Relaxed structures: BiOCl on PtS2

In the stack, the two sheets are strained by up to about 3% to share a cell.

The stack (Bi22Cl22O22Pt16S32), relaxed in r2SCAN+rVV10:
114
Lattice="12.4463 0 0 3.7839 13.4712 0 0 0 25.108" pbc="T T F"
S 10.526 0.578 6.983
S 1.428 1.414 6.988
S 4.775 2.253 6.99
S 8.122 3.09 6.988
S 11.469 3.932 6.982
S 2.369 4.774 6.977
S 5.715 5.619 6.97
S 9.062 6.464 6.966
S 12.412 7.307 6.96
S 3.317 8.148 6.961
S 6.667 8.989 6.963
S 10.016 9.83 6.968
S 13.364 10.675 6.968
S 4.266 11.522 6.972
S 7.614 12.368 6.973
S 10.962 13.211 6.978
Pt 7.639 5.054 8.245
Pt 10.986 5.896 8.236
Pt 14.335 6.738 8.234
Pt 5.237 7.578 8.235
Pt 8.587 8.418 8.239
Pt 11.937 9.26 8.239
Pt 2.841 10.101 8.238
Pt 6.19 10.945 8.238
Pt 9.538 11.787 8.24
Pt 12.884 12.628 8.246
Pt 3.348 0.841 8.262
Pt 6.696 1.684 8.266
Pt 10.044 2.527 8.264
Pt 0.945 3.37 8.26
Pt 4.292 4.211 8.252
Pt 3.785 13.469 8.255
S 5.27 0.259 9.531
S 8.618 1.106 9.538
S 11.968 1.954 9.538
S 2.87 2.801 9.537
S 6.217 3.649 9.528
S 9.563 4.494 9.519
S 12.904 5.337 9.51
S 3.803 6.172 9.508
S 7.152 7.011 9.511
S 10.507 7.849 9.513
S 13.862 8.693 9.513
S 4.77 9.533 9.509
S 8.119 10.373 9.506
S 11.462 11.207 9.506
S 14.806 12.043 9.513
S 5.705 12.886 9.523
Cl 2.181 0.793 12.832
Cl 5.916 2.004 12.827
Cl 9.66 3.214 12.836
Cl 13.408 4.435 12.847
Cl 4.712 5.671 12.846
Cl 8.444 6.903 12.834
Cl 12.164 8.129 12.827
Cl 3.439 9.355 12.832
Cl 7.165 10.585 12.85
Cl 14.669 13.053 12.847
Cl 10.915 11.822 12.857
Bi 8.406 0.786 14.191
Bi 12.14 2.005 14.19
Bi 3.429 3.228 14.191
Bi 7.165 4.453 14.194
Bi 10.905 5.681 14.195
Bi 2.2 6.907 14.197
Bi 5.941 8.13 14.196
Bi 9.681 9.353 14.198
Bi 13.421 10.577 14.198
Bi 4.715 11.806 14.196
Bi 8.453 13.032 14.194
O 6.531 0.171 15.437
O 10.272 1.396 15.439
O 1.567 2.618 15.439
O 5.305 3.842 15.439
O 9.043 5.069 15.435
O 12.78 6.295 15.434
O 4.071 7.518 15.435
O 7.81 8.742 15.434
O 11.547 9.966 15.436
O 15.285 11.191 15.436
O 6.576 12.416 15.437
O 0.312 0.17 15.454
O 4.049 1.394 15.453
O 7.786 2.618 15.453
O 11.525 3.844 15.453
O 2.819 5.069 15.452
O 6.557 6.294 15.453
O 10.296 7.518 15.451
O 14.032 8.742 15.452
O 5.322 9.966 15.453
O 9.062 11.191 15.454
O 12.802 12.416 15.453
Bi 2.179 0.783 16.695
Bi 5.919 2.006 16.695
Bi 9.658 3.231 16.694
Bi 13.394 4.454 16.693
Bi 4.685 5.678 16.694
Bi 8.423 6.903 16.695
Bi 12.164 8.13 16.697
Bi 3.458 9.356 16.696
Bi 7.196 10.581 16.695
Bi 10.932 11.807 16.694
Bi 14.67 13.03 16.694
Cl 8.402 0.781 18.064
Cl 12.14 2.007 18.065
Cl 3.433 3.233 18.065
Cl 7.173 4.458 18.063
Cl 10.91 5.684 18.064
Cl 2.201 6.907 18.063
Cl 5.941 8.13 18.064
Cl 9.679 9.354 18.062
Cl 13.416 10.58 18.064
Cl 4.711 11.802 18.065
Cl 8.45 13.026 18.064
